Relaxed structures from a DFT study of the aqueous equilibrium [Ga(H2O)6]³⁺ + CN⁻ ⇌ [Ga(CN)(H2O)5]²⁺ + H2O; ligand, in any protonation state: cyanide

They can include metastable forms and fragments. Learned potentials proposed many of the starting structures.

A dissolved species (1 C, 1 Ga, 10 H, 1 N and 5 O atoms, charge +2, singlet), relaxed in B3LYP-D4 in a continuum of water:
18
pbc="F F F"
Ga -0.318 0.026 0.017
C -2.22 0.249 0.626
N -3.32 0.382 0.977
O -0.817 -1.214 -1.518
O 1.6 -0.202 -0.646
O 0.449 1.271 1.44
O 0.017 -1.59 1.205
O -0.386 1.567 -1.297
H -0.473 -1.635 2.046
H -0.944 2.329 -1.06
H 0.95 2.04 1.115
H 2.311 0.009 -0.015
H -0.466 -0.979 -2.396
H 0.468 1.925 -1.598
H -0.622 -2.159 -1.386
H 1 0.852 2.125
H 1.827 -1.062 -1.043
H 0.943 -1.811 1.407

A dissolved species (1 C, 1 Ga, 10 H, 1 N and 5 O atoms, charge +2, singlet), relaxed in B3LYP-D4 in a continuum of water:
18
pbc="F F F"
Ga -0.183 -0.18 0.035
C 2.388 -2.143 0.149
N 1.485 -1.435 0.114
O 0.021 -0.065 -1.996
O -0.135 -0.016 2.064
O 1.194 1.325 0.102
O -1.556 1.339 -0.033
O -1.317 -1.635 0.008
H 3.244 -2.815 0.183
H 0.1 0.82 -2.394
H -0.672 -0.535 -2.493
H 0.066 0.853 2.454
H -0.924 -0.356 2.52
H 0.829 2.213 -0.06
H 1.98 1.244 -0.466
H -2.101 1.367 -0.839
H -2.176 1.373 0.717
H -2.242 -1.357 -0.064

A dissolved species (1 C, 1 Ga, 10 H, 1 N and 5 O atoms, charge +2, singlet), relaxed in B3LYP-D4 in a continuum of water:
18
pbc="F F F"
Ga 0.249 0.176 0.088
C 1.766 1.029 1.092
N 2.645 1.523 1.672
O 1.398 -0.394 -1.481
O -1.145 0.683 1.481
O -1.275 -0.682 -0.962
O -0.208 1.875 -0.934
O 0.512 -1.657 0.948
H 1.046 -1.103 -2.049
H 2.327 -0.617 -1.294
H -0.85 0.783 2.403
H -1.965 0.157 1.503
H -1.691 -1.474 -0.578
H -1.997 -0.1 -1.259
H -1.047 2.307 -0.694
H -0.196 1.814 -1.906
H -0.138 -1.903 1.63
H 0.571 -2.415 0.339

A dissolved species with 12 outer waters (1 C, 1 Ga, 34 H, 1 N and 17 O atoms, charge +2, singlet), relaxed in B3LYP-D4 in a continuum of water:
54
pbc="F F F"
Ga -0.574 0.592 0
C -2.491 1.296 0.222
N -3.543 1.754 0.418
O -1.005 -0.667 -1.492
O 1.376 -0.001 -0.142
O 0.023 1.747 1.554
O -0.901 -0.917 1.316
O -0.193 1.999 -1.39
H -1.501 -0.654 2.069
H -0.373 2.959 -1.145
H -0.288 2.679 1.731
H 1.889 0.221 0.677
H -0.448 -0.577 -2.322
H 0.694 1.95 -1.821
H -1.005 -1.637 -1.259
H 0.874 1.553 2.005
H 1.491 -0.997 -0.269
H -0.097 -1.332 1.729
O 0.46 -0.419 -3.691
H 1.199 0.166 -3.411
H 0.878 -1.259 -3.937
O -0.762 4.483 -0.756
H -0.808 4.495 0.231
H -0.068 5.118 -0.991
O -0.961 4.171 1.952
H -0.543 4.774 2.585
H -1.921 4.112 2.205
O -3.622 3.894 2.384
H -3.782 3.159 1.755
H -3.878 3.541 3.251
O 1.342 -2.047 2.345
H 1.26 -2.782 2.971
H 1.623 -2.439 1.484
O 2.313 0.509 2.338
H 3.221 0.696 2.616
H 2.116 -0.424 2.589
O 1.673 -2.597 -0.296
H 0.808 -2.967 -0.594
H 2.366 -2.933 -0.914
O 3.587 -3.479 -2.048
H 4.272 -4.036 -1.644
H 4.077 -2.746 -2.452
O 2.208 1.309 -2.443
H 2.317 0.82 -1.602
H 3.03 1.798 -2.6
O -0.884 -3.29 -0.995
H -1.102 -3.818 -1.806
H -1.446 -3.634 -0.284
O -2.575 -0.194 3.271
H -2.141 0.364 3.937
H -3.224 0.393 2.85
O -1.393 -4.616 -3.308
H -1.257 -5.576 -3.265
H -2.309 -4.513 -3.61
